Crystal record: Y2SbCl3 (P4/mmm)

Y2SbCl3 was derived from Y2AsCl3 (P4/mmm; itself a randomly generated crystal) by replacing As by Sb.

Method
Structure relaxed by PBE in the program VASP. Relaxed separately: the machine-learned potential PET-OMAD-S.

Computing times, on virtual CPUs of a shared server
Method | k-points | One run
PBE (VASP) | 6×6×7 | 2.1 min on 1 CPU
PET-OMAD-S | n/a | under 1 s on 1 CPU
One run is the wall time to compute the 6-atom cell from scratch, at fixed geometry with those k-points, plus any analysis of its bands, orbitals and charges, which differs between methods.

A machine-learned potential finds that this structure, once disturbed, distorts and gains at least 22 meV per atom. The density of states is a broadened average over interpolated bands, and can be 20% or more from the value at the Fermi level itself. The orbitals' densities at the program's own Fermi level add up to more than the PBE density of states. Two such values in three are over 10% too low, and some by half.

Structure
The crystal is tetragonal (P4/mmm). Its primitive cell in JSON:
{"lattice_angstrom": [[5.9179, 0.0, 0.0], [0.0, 5.9179, 0.0], [0.0, 0.0, 5.2906]], "species": ["Cl", "Cl", "Cl", "Sb", "Y", "Y"], "fractional": [[0.0, 0.0, 0.0], [0.0, 0.5, 0.5], [0.5, 0.0, 0.5], [0.5, 0.5, 0.0], [0.0, 0.5, 0.0], [0.5, 0.0, 0.0]]}

Properties
Formation energy (eV/atom): PBE gives −1.645, PET-OMAD-S gives −1.674
Volume per atom (Å³): PBE gives 30.88, PET-OMAD-S gives 29.54
Bulk modulus (GPa): PET-OMAD-S gives 48
Density of states at E_F (states/eV per atom): PBE gives 0.23

It has no band gap in PBE, and the states at the Fermi level are mainly Sb p and Y d.

Stability
At 0 K, PET-OMAD-S finds it unstable, with imaginary vibration in a supercell of 48 atoms (down to 39i cm⁻¹).